Relaxed structures from a DFT study of the reaction Sn-O-H* + HfCl4 → Sn-O-HfCl3* + HCl (next cycle's ligand exchange; following O-H* + SnCl4 → O-SnCl3* + HCl and then O-SnCl3* + H2O → O-SnCl2(OH)* + HCl and then O-SnCl2(OH)* + H2O → O-SnCl(OH)2* + HCl and then O-SnCl(OH)2* + H2O → O-Sn(OH)3* + HCl; the grafted Sn is bonded to one O and one OH of the surface) on α-cristobalite SiO2(101) with 4.9 single silanols per nm²

They can include metastable forms and reference structures, such as a clean host or a free molecule. Learned potentials proposed many of the starting structures, and made any amorphous part.

A slab (H18O67Si32Sn), relaxed in r2SCAN+rVV10 with the first 40 atoms held:
118
Lattice="12.8567 0 0 -2.0524 12.6918 0 0 0 27.5" pbc="T T F"
H 7.08 2.814 6
H 3.353 5.987 6
H -0.375 9.16 6
H 8.755 12.333 6
H 1.73 0.184 6.474
H 10.859 3.357 6.474
H 7.132 6.53 6.474
H 3.405 9.703 6.474
O 5.86 1.102 7.332
O 2.133 4.275 7.332
O 11.262 7.448 7.332
O 7.535 10.621 7.332
Si 6.589 2.542 7.355
Si 2.862 5.715 7.355
Si -0.866 8.888 7.355
Si 8.264 12.061 7.355
Si 2.254 0.295 7.843
O 9.267 0.518 7.773
Si 11.383 3.467 7.843
O 5.539 3.691 7.773
Si 7.656 6.64 7.843
O 1.812 6.864 7.773
Si 3.929 9.813 7.843
O 10.941 10.037 7.773
O 0 2.816 7.898
O 9.129 5.989 7.898
O 5.402 9.162 7.898
O 1.675 12.335 7.898
Si 5.232 0.017 8.345
O 2.383 1.84 8.29
Si 1.505 3.19 8.345
O 11.512 5.013 8.29
Si 10.634 6.363 8.345
O 7.785 8.186 8.29
Si 6.907 9.536 8.345
O 4.058 11.358 8.29
O 7.806 2.577 8.414
O 4.078 5.75 8.414
O 0.351 8.923 8.414
O 9.481 12.096 8.414
Si 9.108 1.721 8.848
Si 1.648 8.063 8.85
Si 10.78 11.238 8.85
O 10.407 2.677 8.864
Si 5.377 4.892 8.853
O 6.68 5.847 8.863
O 2.952 9.02 8.864
O -0.774 12.193 8.863
O 5.244 0.658 9.829
O 1.541 3.84 9.818
O 10.638 7.004 9.827
O 6.926 10.161 9.834
O 8.943 1.134 10.347
O 5.183 4.31 10.346
O 1.442 7.475 10.338
O 10.584 10.658 10.342
O 0.113 2.162 11.227
Si 4.585 0.412 11.279
Si 0.884 3.587 11.263
O 9.215 5.362 11.288
Si 10.002 6.778 11.291
O 5.497 8.496 11.288
Si 6.301 9.895 11.292
O 1.795 11.667 11.263
O -0.144 4.782 11.604
O 8.997 7.989 11.649
O 5.277 11.109 11.645
O 3.578 1.606 11.662
Si 9.463 1.369 11.864
Si 5.691 4.507 11.873
Si 1.955 7.658 11.862
Si -1.742 10.862 11.858
O -0.278 10.21 12.039
O 10.922 0.742 12.122
O 7.158 3.866 12.072
O 3.423 7.018 12.051
O 9.56 2.93 12.231
O 2.106 9.222 12.245
O -1.595 12.429 12.222
O 5.82 6.069 12.257
O 5.786 0.438 12.382
Si 12.477 1.109 12.362
O 2.043 3.607 12.388
Si 8.685 4.285 12.38
O 11.188 6.785 12.388
Si 4.951 7.422 12.387
O 7.459 9.947 12.414
Si 1.255 10.594 12.363
Si 5.077 12.31 12.688
O 8.403 0.583 12.822
Si 3.359 2.758 12.793
O 4.655 3.726 12.84
Si -0.364 5.906 12.754
O 0.919 6.891 12.836
Si 8.807 9.12 12.802
O 10.071 10.124 12.841
O -0.152 1.775 13.831
O 1.442 11.234 13.823
O 8.794 4.885 13.879
O 5.195 8.016 13.868
H 0.751 1.734 14.176
O 3.006 2.124 14.236
H 9.67 5.104 14.216
O -0.698 5.192 14.175
O 4.747 11.655 14.194
H -0.362 4.301 14.317
O 8.662 8.489 14.281
H 4.533 8.54 14.363
H 7.879 7.958 14.454
H 5.287 10.902 14.473
H 3.681 1.6 14.717
H 5.769 0.955 15.292
Sn 2.683 11.347 15.312
O 4.904 0.613 15.54
O 3.701 9.645 15.453
H 3.376 9.173 16.229
O 1.703 10.97 16.961
H 1.385 11.769 17.393

A slab (Cl4H18HfO67Si32Sn), relaxed in r2SCAN+rVV10 with the first 40 atoms held:
123
Lattice="12.8567 0 0 -2.0524 12.6918 0 0 0 27.5" pbc="T T F"
H 7.08 2.814 6
H 3.353 5.987 6
H -0.375 9.16 6
H 8.755 12.333 6
H 1.73 0.184 6.474
H 10.859 3.357 6.474
H 7.132 6.53 6.474
H 3.405 9.703 6.474
O 5.86 1.102 7.332
O 2.133 4.275 7.332
O 11.262 7.448 7.332
O 7.535 10.621 7.332
Si 6.589 2.542 7.355
Si 2.862 5.715 7.355
Si -0.866 8.888 7.355
Si 8.264 12.061 7.355
Si 2.254 0.295 7.843
O 9.267 0.518 7.773
Si 11.383 3.467 7.843
O 5.539 3.691 7.773
Si 7.656 6.64 7.843
O 1.812 6.864 7.773
Si 3.929 9.813 7.843
O 10.941 10.037 7.773
O 0 2.816 7.898
O 9.129 5.989 7.898
O 5.402 9.162 7.898
O 1.675 12.335 7.898
Si 5.232 0.017 8.345
O 2.383 1.84 8.29
Si 1.505 3.19 8.345
O 11.512 5.013 8.29
Si 10.634 6.363 8.345
O 7.785 8.186 8.29
Si 6.907 9.536 8.345
O 4.058 11.358 8.29
O 7.806 2.577 8.414
O 4.078 5.75 8.414
O 0.351 8.923 8.414
O 9.481 12.096 8.414
Si 1.652 8.068 8.849
Si 9.107 1.719 8.852
O 10.407 2.676 8.864
Si 5.375 4.889 8.851
O 6.678 5.847 8.866
O 2.955 9.022 8.865
Si 10.781 11.238 8.851
O -0.773 12.194 8.863
O 5.234 0.668 9.824
O 1.535 3.847 9.812
O 10.629 6.999 9.829
O 6.927 10.165 9.831
O 5.164 4.284 10.331
O 10.597 10.657 10.344
O 8.938 1.132 10.352
O 1.471 7.514 10.359
O 0.092 2.168 11.215
O 1.817 11.625 11.215
Si 4.57 0.394 11.266
Si 0.869 3.588 11.253
O 9.214 5.358 11.307
Si 9.996 6.776 11.298
O 5.531 8.484 11.29
Si 6.31 9.901 11.293
O -0.155 4.787 11.586
O 5.265 11.099 11.636
O 3.536 1.558 11.665
O 8.993 7.99 11.656
Si 9.449 1.357 11.875
Si 5.673 4.457 11.858
Si 1.954 7.661 11.892
Si -1.743 10.876 11.865
O 7.15 3.839 12.043
O 10.912 0.739 12.134
O 3.437 7.067 12.126
O -0.274 10.242 12.072
O 9.544 2.917 12.249
O 5.791 6.019 12.243
O -1.604 12.444 12.217
O 5.769 0.428 12.367
Si 12.465 1.121 12.362
O 2.039 3.608 12.364
Si 8.667 4.272 12.385
O 11.193 6.796 12.383
Si 4.998 7.411 12.384
O 2.064 9.216 12.371
O 7.471 9.967 12.407
Si 1.256 10.639 12.384
Si 5.053 12.299 12.68
O 8.391 0.554 12.825
Si 3.328 2.727 12.787
O 4.644 3.671 12.823
Si -0.377 5.893 12.753
O 0.923 6.861 12.839
Si 8.809 9.129 12.806
O 10.076 10.128 12.841
O -0.152 1.797 13.822
O 5.329 8.104 13.812
O 1.509 11.375 13.786
O 8.737 4.873 13.885
H 0.757 1.766 14.16
O 2.929 2.125 14.226
H 9.604 5.086 14.249
O -0.741 5.167 14.155
H 2.652 8.993 14.2
O 4.682 11.616 14.171
H -0.367 4.298 14.333
O 8.661 8.506 14.286
H 7.854 8.019 14.474
H 5.003 7.742 14.65
H 5.326 11.008 14.564
H 3.555 1.581 14.749
O 3.02 9.302 15.045
Sn 2.746 11.333 15.312
O 4.579 0.557 15.679
H 5.21 0.901 16.321
Cl 0.965 7.067 16.409
O 1.481 10.414 16.693
Cl 4.547 7.219 16.875
Hf 2.601 8.581 17.012
Cl 4.399 10.831 17.092
H 1.174 10.907 17.461
Cl 2.303 8.855 19.318

A slab (Cl4H18HfO67Si32Sn), relaxed in r2SCAN+rVV10 with the first 40 atoms held:
123
Lattice="12.8567 0 0 -2.0524 12.6918 0 0 0 27.5" pbc="T T F"
H 7.08 2.814 6
H 3.353 5.987 6
H -0.375 9.16 6
H 8.755 12.333 6
H 1.73 0.184 6.474
H 10.859 3.357 6.474
H 7.132 6.53 6.474
H 3.405 9.703 6.474
O 5.86 1.102 7.332
O 2.133 4.275 7.332
O 11.262 7.448 7.332
O 7.535 10.621 7.332
Si 6.589 2.542 7.355
Si 2.862 5.715 7.355
Si -0.866 8.888 7.355
Si 8.264 12.061 7.355
Si 2.254 0.295 7.843
O 9.267 0.518 7.773
Si 11.383 3.467 7.843
O 5.539 3.691 7.773
Si 7.656 6.64 7.843
O 1.812 6.864 7.773
Si 3.929 9.813 7.843
O 10.941 10.037 7.773
O 0 2.816 7.898
O 9.129 5.989 7.898
O 5.402 9.162 7.898
O 1.675 12.335 7.898
Si 5.232 0.017 8.345
O 2.383 1.84 8.29
Si 1.505 3.19 8.345
O 11.512 5.013 8.29
Si 10.634 6.363 8.345
O 7.785 8.186 8.29
Si 6.907 9.536 8.345
O 4.058 11.358 8.29
O 7.806 2.577 8.414
O 4.078 5.75 8.414
O 0.351 8.923 8.414
O 9.481 12.096 8.414
Si 1.652 8.068 8.849
Si 10.781 11.238 8.85
Si 9.107 1.719 8.852
O 10.407 2.676 8.864
Si 5.376 4.889 8.851
O 6.678 5.847 8.865
O 2.955 9.022 8.865
O -0.774 12.194 8.863
O 5.236 0.669 9.823
O 1.532 3.845 9.813
O 10.628 7.001 9.828
O 6.928 10.167 9.83
O 5.169 4.287 10.334
O 10.598 10.648 10.339
O 8.941 1.131 10.352
O 1.467 7.514 10.357
O 0.093 2.17 11.225
O 1.817 11.625 11.212
Si 4.572 0.392 11.265
Si 0.871 3.589 11.257
O 9.224 5.35 11.305
Si 9.998 6.773 11.298
O 5.538 8.476 11.279
Si 6.313 9.896 11.292
O -0.149 4.791 11.595
O 5.263 11.087 11.641
O 3.538 1.556 11.668
O 8.989 7.98 11.663
Si 9.453 1.35 11.876
Si 5.679 4.456 11.862
Si 1.959 7.661 11.886
Si -1.739 10.869 11.858
O 7.156 3.841 12.046
O 10.916 0.733 12.134
O 3.441 7.063 12.109
O -0.27 10.233 12.066
O -1.598 12.438 12.203
O 9.546 2.91 12.254
O 5.794 6.016 12.254
O 5.772 0.423 12.366
Si 12.47 1.113 12.365
O 2.044 3.609 12.365
Si 8.676 4.268 12.387
O 11.197 6.8 12.381
Si 5 7.409 12.375
O 2.075 9.217 12.364
O 7.474 9.962 12.406
Si 1.258 10.635 12.378
Si 5.054 12.292 12.68
O 8.394 0.544 12.823
Si 3.333 2.726 12.788
O 4.651 3.665 12.825
Si -0.373 5.902 12.756
O 0.931 6.865 12.84
Si 8.812 9.125 12.807
O 10.079 10.123 12.836
O -0.144 1.767 13.832
O 5.32 8.115 13.799
O 1.507 11.371 13.782
O 8.752 4.874 13.884
H 0.768 1.746 14.162
O 2.93 2.124 14.227
O -0.746 5.193 14.164
H 2.692 8.991 14.185
O 4.679 11.614 14.173
H 9.623 5.069 14.25
O 8.671 8.513 14.292
H -0.3 4.376 14.408
H 7.886 7.991 14.481
H 5.017 7.743 14.641
H 5.315 10.991 14.556
H 3.555 1.578 14.75
O 3.04 9.303 15.037
Sn 2.741 11.325 15.309
O 4.565 0.546 15.689
H 5.186 0.883 16.343
Cl 1.01 7.043 16.398
O 1.485 10.389 16.687
Cl 4.593 7.224 16.852
Hf 2.634 8.571 17.005
Cl 4.392 10.828 17.099
H 1.169 10.879 17.454
Cl 2.334 8.822 19.312

A slab (Cl4H18HfO67Si32Sn), relaxed in r2SCAN+rVV10 with the first 40 atoms held:
123
Lattice="12.8567 0 0 -2.0524 12.6918 0 0 0 27.5" pbc="T T F"
H 7.08 2.814 6
H 3.353 5.987 6
H -0.375 9.16 6
H 8.755 12.333 6
H 1.73 0.184 6.474
H 10.859 3.357 6.474
H 7.132 6.53 6.474
H 3.405 9.703 6.474
O 5.86 1.102 7.332
O 2.133 4.275 7.332
O 11.262 7.448 7.332
O 7.535 10.621 7.332
Si 6.589 2.542 7.355
Si 2.862 5.715 7.355
Si -0.866 8.888 7.355
Si 8.264 12.061 7.355
Si 2.254 0.295 7.843
O 9.267 0.518 7.773
Si 11.383 3.467 7.843
O 5.539 3.691 7.773
Si 7.656 6.64 7.843
O 1.812 6.864 7.773
Si 3.929 9.813 7.843
O 10.941 10.037 7.773
O 0 2.816 7.898
O 9.129 5.989 7.898
O 5.402 9.162 7.898
O 1.675 12.335 7.898
Si 5.232 0.017 8.345
O 2.383 1.84 8.29
Si 1.505 3.19 8.345
O 11.512 5.013 8.29
Si 10.634 6.363 8.345
O 7.785 8.186 8.29
Si 6.907 9.536 8.345
O 4.058 11.358 8.29
O 7.806 2.577 8.414
O 4.078 5.75 8.414
O 0.351 8.923 8.414
O 9.481 12.096 8.414
Si 9.108 1.721 8.849
Si 1.648 8.063 8.849
O 10.407 2.677 8.865
Si 5.376 4.892 8.854
O 6.68 5.846 8.864
O 2.952 9.02 8.864
Si 10.783 11.238 8.851
O -0.774 12.197 8.862
O 5.249 0.654 9.832
O 1.522 3.85 9.811
O 10.629 7.004 9.826
O 6.933 10.169 9.83
O 8.941 1.134 10.35
O 5.179 4.311 10.348
O 1.434 7.473 10.334
O 10.614 10.656 10.346
O 0.094 2.187 11.243
Si 4.565 0.417 11.271
Si 0.862 3.613 11.258
O 9.212 5.368 11.303
Si 9.993 6.787 11.294
O 5.508 8.484 11.254
Si 6.295 9.891 11.28
O 1.755 11.684 11.252
O 3.575 1.628 11.637
O -0.161 4.81 11.601
O 8.985 8 11.647
O 5.256 11.101 11.619
Si 9.453 1.367 11.87
Si 5.683 4.51 11.877
Si 1.952 7.667 11.855
Si -1.741 10.879 11.872
O 3.419 7.024 12.035
O 10.913 0.748 12.139
O 7.15 3.872 12.078
O -0.282 10.236 12.121
O 9.539 2.926 12.244
O 2.106 9.237 12.212
O -1.602 12.45 12.217
O 5.812 6.072 12.259
O 5.755 0.413 12.395
Si 12.467 1.127 12.377
O 2.041 3.652 12.359
Si 8.677 4.289 12.393
O 11.181 6.815 12.387
Si 4.948 7.43 12.367
O 7.441 9.954 12.414
Si 1.269 10.609 12.375
Si 5.059 12.298 12.662
O 8.387 0.562 12.815
Si 3.337 2.779 12.766
O 4.646 3.727 12.842
Si -0.374 5.933 12.755
O 0.915 6.91 12.835
Si 8.796 9.133 12.8
O 10.049 10.149 12.836
O -0.161 1.779 13.847
O 5.174 8.077 13.827
O 1.553 11.257 13.821
O 8.785 4.89 13.89
H 0.745 1.764 14.192
O 2.924 2.132 14.186
H 9.663 5.078 14.243
O -0.721 5.229 14.176
O 4.744 11.604 14.176
H 4.425 8.472 14.326
O 8.664 8.51 14.282
H -0.322 4.378 14.38
H 7.911 7.939 14.462
H 5.446 11.042 14.537
H 3.543 1.558 14.672
O 3.274 9.285 15.26
Sn 2.836 11.213 15.293
H 5.579 1.082 15.474
O 4.76 0.579 15.578
H 3.356 8.953 16.162
H 0.481 11.391 16.471
O 1.398 11.392 16.77
Cl 4.217 11.512 17.378
Cl 2.066 1.439 17.455
Hf 4.168 0.484 17.789
Cl 5.565 2.363 17.94
Cl 2.002 12.422 19.98

A slab (Cl4H18HfO67Si32Sn), relaxed in r2SCAN+rVV10 with the first 40 atoms held:
123
Lattice="12.8567 0 0 -2.0524 12.6918 0 0 0 27.5" pbc="T T F"
H 7.08 2.814 6
H 3.353 5.987 6
H -0.375 9.16 6
H 8.755 12.333 6
H 1.73 0.184 6.474
H 10.859 3.357 6.474
H 7.132 6.53 6.474
H 3.405 9.703 6.474
O 5.86 1.102 7.332
O 2.133 4.275 7.332
O 11.262 7.448 7.332
O 7.535 10.621 7.332
Si 6.589 2.542 7.355
Si 2.862 5.715 7.355
Si -0.866 8.888 7.355
Si 8.264 12.061 7.355
Si 2.254 0.294 7.843
O 9.266 0.518 7.774
Si 11.383 3.467 7.843
O 5.539 3.691 7.774
Si 7.656 6.64 7.843
O 1.812 6.864 7.774
Si 3.929 9.813 7.843
O 10.942 10.037 7.774
O 0 2.816 7.898
O 9.129 5.989 7.898
O 5.402 9.162 7.898
O 1.675 12.335 7.898
Si 5.232 0.017 8.345
O 2.383 1.84 8.29
Si 1.505 3.19 8.345
O 11.512 5.013 8.29
Si 10.634 6.363 8.345
O 7.785 8.186 8.29
Si 6.907 9.536 8.345
O 4.058 11.358 8.29
O 7.806 2.577 8.414
O 4.078 5.75 8.414
O 0.351 8.923 8.414
O 9.48 12.096 8.414
Si 1.652 8.069 8.849
Si 10.781 11.238 8.85
Si 9.108 1.719 8.853
O 10.407 2.677 8.864
Si 5.376 4.889 8.851
O 6.678 5.847 8.865
O 2.955 9.022 8.865
O -0.774 12.194 8.863
O 5.237 0.67 9.823
O 1.528 3.844 9.815
O 10.627 7.003 9.826
O 6.933 10.166 9.83
O 5.167 4.289 10.334
O 10.598 10.646 10.338
O 8.941 1.131 10.353
O 1.471 7.516 10.358
O 0.086 2.179 11.236
O 1.812 11.633 11.213
Si 4.571 0.398 11.265
Si 0.869 3.596 11.262
O 9.221 5.356 11.304
Si 9.995 6.778 11.295
O 5.536 8.484 11.285
Si 6.315 9.902 11.291
O -0.146 4.801 11.602
O 5.267 11.098 11.63
O 3.542 1.566 11.665
O 8.987 7.988 11.656
Si 9.451 1.354 11.877
Si 5.678 4.462 11.861
Si 1.961 7.669 11.888
Si -1.74 10.871 11.856
O 7.155 3.844 12.044
O 10.912 0.734 12.138
O 3.441 7.069 12.12
O -0.271 10.236 12.068
O 9.546 2.914 12.249
O 5.796 6.023 12.249
O -1.599 12.441 12.193
O 5.769 0.426 12.368
Si 12.467 1.114 12.369
O 2.044 3.614 12.368
Si 8.674 4.272 12.384
O 11.193 6.808 12.379
Si 5.001 7.415 12.38
O 2.076 9.225 12.362
O 7.472 9.967 12.409
Si 1.256 10.641 12.379
Si 5.053 12.296 12.676
O 8.389 0.552 12.825
Si 3.334 2.733 12.788
O 4.651 3.675 12.827
Si -0.374 5.917 12.758
O 0.931 6.878 12.844
Si 8.812 9.129 12.805
O 10.078 10.128 12.836
O -0.146 1.75 13.842
O 5.325 8.117 13.807
O 1.504 11.374 13.784
O 8.75 4.875 13.883
H 0.766 1.736 14.168
O 2.937 2.127 14.227
O -0.756 5.222 14.171
H 2.648 8.988 14.211
O 4.682 11.598 14.162
H 9.622 5.062 14.25
O 8.675 8.51 14.287
H -0.257 4.458 14.472
H 7.894 7.982 14.474
H 5.304 10.944 14.516
H 5.007 7.752 14.646
H 3.567 1.585 14.747
O 3.026 9.303 15.048
Sn 2.747 11.333 15.304
O 4.594 0.559 15.67
H 5.223 0.897 16.315
Cl 0.988 7.074 16.429
O 1.483 10.421 16.691
Cl 4.567 7.238 16.891
Hf 2.619 8.598 17.028
Cl 4.395 10.831 17.095
H 1.167 10.919 17.452
Cl 2.31 8.875 19.332

A slab (Cl3H17HfO67Si32Sn), relaxed in r2SCAN+rVV10 with the first 40 atoms held:
121
Lattice="12.8567 0 0 -2.0524 12.6918 0 0 0 27.5" pbc="T T F"
H 7.08 2.814 6
H 3.353 5.987 6
H -0.375 9.16 6
H 8.755 12.333 6
H 1.73 0.184 6.474
H 10.859 3.357 6.474
H 7.132 6.53 6.474
H 3.405 9.703 6.474
O 5.86 1.102 7.332
O 2.133 4.275 7.332
O 11.262 7.448 7.332
O 7.535 10.621 7.332
Si 6.589 2.542 7.355
Si 2.862 5.715 7.355
Si -0.866 8.888 7.355
Si 8.264 12.061 7.355
Si 2.254 0.295 7.843
O 9.267 0.518 7.773
Si 11.383 3.467 7.843
O 5.539 3.691 7.773
Si 7.656 6.64 7.843
O 1.812 6.864 7.773
Si 3.929 9.813 7.843
O 10.941 10.037 7.773
O 0 2.816 7.898
O 9.129 5.989 7.898
O 5.402 9.162 7.898
O 1.675 12.335 7.898
Si 5.232 0.017 8.345
O 2.383 1.84 8.29
Si 1.505 3.19 8.345
O 11.512 5.013 8.29
Si 10.634 6.363 8.345
O 7.785 8.186 8.29
Si 6.907 9.536 8.345
O 4.058 11.358 8.29
O 7.806 2.577 8.414
O 4.078 5.75 8.414
O 0.351 8.923 8.414
O 9.481 12.096 8.414
Si 1.648 8.066 8.843
Si 10.778 11.236 8.847
Si 9.104 1.718 8.853
O 10.407 2.671 8.866
Si 5.378 4.894 8.856
O 6.683 5.846 8.864
O 2.954 9.019 8.866
O -0.774 12.191 8.863
O 5.264 0.664 9.827
O 1.504 3.807 9.84
O 10.653 6.996 9.827
O 6.981 10.169 9.825
O 1.425 7.486 10.33
O 10.569 10.634 10.327
O 8.904 1.131 10.351
O 5.187 4.35 10.366
O 5.609 8.41 11.195
O 1.775 11.645 11.166
Si 4.592 0.376 11.262
O 0.111 2.136 11.312
Si 0.892 3.554 11.314
O 9.318 5.264 11.272
Si 10.048 6.713 11.293
Si 6.365 9.836 11.269
O 5.288 11.005 11.611
O 3.603 1.565 11.684
O -0.115 4.754 11.702
O 8.992 7.878 11.671
Si 1.981 7.673 11.834
Si -1.751 10.822 11.841
Si 9.431 1.289 11.876
Si 5.702 4.51 11.896
O 3.451 7.026 11.959
O -0.278 10.173 11.993
O 10.894 0.65 12.064
O 7.184 3.899 12.059
O 2.135 9.238 12.227
O -1.609 12.382 12.218
O 9.523 2.835 12.313
Si 4.967 7.438 12.325
Si 1.248 10.591 12.283
O 5.776 0.318 12.384
Si 12.432 1.044 12.39
O 2.086 3.562 12.402
Si 8.724 4.239 12.382
O 5.797 6.056 12.366
O 11.235 6.765 12.382
O 7.499 9.877 12.412
Si 5.064 12.181 12.672
O 8.381 0.463 12.823
Si 3.397 2.719 12.816
O 4.698 3.679 12.847
Si -0.303 5.925 12.805
O 0.968 6.928 12.838
Si 8.837 9.032 12.806
O 10.087 10.053 12.822
O 5.101 8.311 13.691
O 1.439 11.289 13.726
O 12.521 1.613 13.898
O 8.857 4.907 13.859
O 4.707 11.396 14.128
H 0.522 1.877 14.247
H 5.071 10.489 14.195
O 3.071 2.093 14.267
H 9.738 4.913 14.253
O -0.542 5.246 14.255
O 8.717 8.402 14.286
H 8.341 7.522 14.371
H 4.575 8.07 14.467
H 3.741 1.595 14.762
H -0.303 5.783 15.022
Sn 2.712 11.226 15.18
O 4.872 0.403 15.722
Cl 3.076 6.453 15.71
O 3.485 9.509 15.685
H 5.75 0.699 15.982
Cl -0.122 7.845 16.245
H 0.419 10.664 16.538
O 1.359 10.459 16.555
Hf 2.161 8.423 16.67
Cl 2.699 8.329 18.922

A slab (Cl3H17HfO67Si32Sn), relaxed in r2SCAN+rVV10 with the first 40 atoms held:
121
Lattice="12.8567 0 0 -2.0524 12.6918 0 0 0 27.5" pbc="T T F"
H 7.08 2.814 6
H 3.353 5.987 6
H -0.375 9.16 6
H 8.755 12.333 6
H 1.73 0.184 6.474
H 10.859 3.357 6.474
H 7.132 6.53 6.474
H 3.405 9.703 6.474
O 5.86 1.102 7.332
O 2.133 4.275 7.332
O 11.262 7.448 7.332
O 7.535 10.621 7.332
Si 6.589 2.542 7.355
Si 2.862 5.715 7.355
Si -0.866 8.888 7.355
Si 8.264 12.061 7.355
Si 2.254 0.295 7.843
O 9.267 0.518 7.773
Si 11.383 3.467 7.843
O 5.539 3.691 7.773
Si 7.656 6.64 7.843
O 1.812 6.864 7.773
Si 3.929 9.813 7.843
O 10.941 10.037 7.773
O 0 2.816 7.898
O 9.129 5.989 7.898
O 5.402 9.162 7.898
O 1.675 12.335 7.898
Si 5.232 0.017 8.345
O 2.383 1.84 8.29
Si 1.505 3.19 8.345
O 11.512 5.013 8.29
Si 10.634 6.363 8.345
O 7.785 8.186 8.29
Si 6.907 9.536 8.345
O 4.058 11.358 8.29
O 7.806 2.577 8.414
O 4.078 5.75 8.414
O 0.351 8.923 8.414
O 9.481 12.096 8.414
Si 1.648 8.066 8.842
Si 10.777 11.236 8.847
Si 9.104 1.717 8.853
O 10.408 2.671 8.867
Si 5.379 4.895 8.858
O 6.683 5.845 8.862
O 2.954 9.019 8.865
O -0.775 12.191 8.863
O 5.266 0.66 9.83
O 1.506 3.801 9.843
O 10.651 6.995 9.828
O 6.988 10.17 9.823
O 8.898 1.13 10.349
O 1.425 7.482 10.327
O 10.562 10.635 10.325
O 5.189 4.363 10.373
O 5.608 8.402 11.176
O 1.752 11.656 11.164
Si 4.587 0.376 11.262
O 0.101 2.138 11.315
Si 0.89 3.552 11.317
O 9.314 5.26 11.269
Si 10.042 6.71 11.293
Si 6.36 9.829 11.26
O 5.281 11 11.59
O 3.613 1.577 11.68
O -0.112 4.758 11.701
O 8.986 7.875 11.671
Si 1.973 7.68 11.832
Si 11.094 10.823 11.841
Si 9.421 1.285 11.876
Si 5.696 4.527 11.906
O 3.443 7.038 11.972
O -0.292 10.17 11.993
O 10.884 0.649 12.062
O 7.176 3.913 12.076
O 2.127 9.248 12.214
O -1.619 12.383 12.219
O 9.508 2.83 12.315
Si 4.96 7.455 12.327
Si 1.232 10.595 12.279
O 5.766 0.299 12.39
Si 12.421 1.044 12.39
O 2.076 3.551 12.414
Si 8.721 4.241 12.386
O 5.789 6.072 12.383
O 11.226 6.76 12.385
O 7.486 9.87 12.411
Si 5.059 12.165 12.663
O 8.371 0.452 12.819
Si 3.399 2.722 12.82
Si -0.307 5.927 12.806
O 0.956 6.942 12.836
Si 8.827 9.029 12.805
O 10.073 10.054 12.821
O 4.688 3.696 12.851
O 5.101 8.354 13.676
O 1.425 11.283 13.726
O 12.502 1.612 13.9
O 8.87 4.91 13.86
H 5.082 10.437 14.124
O 4.718 11.348 14.109
H 9.754 4.923 14.245
H 0.498 1.889 14.251
O 3.09 2.08 14.268
O -0.539 5.245 14.254
O 8.709 8.401 14.286
H 8.333 7.52 14.375
H 4.469 8.281 14.411
H 3.764 1.575 14.748
H -0.302 5.781 15.023
Sn 2.723 11.165 15.155
O 3.414 9.38 15.553
O 4.916 0.334 15.719
Cl 2.922 6.334 15.67
H 5.806 0.622 15.947
Cl -0.212 7.877 16.214
Hf 2.095 8.341 16.608
O 1.409 10.427 16.575
H 0.491 10.707 16.641
Cl 2.677 8.222 18.849
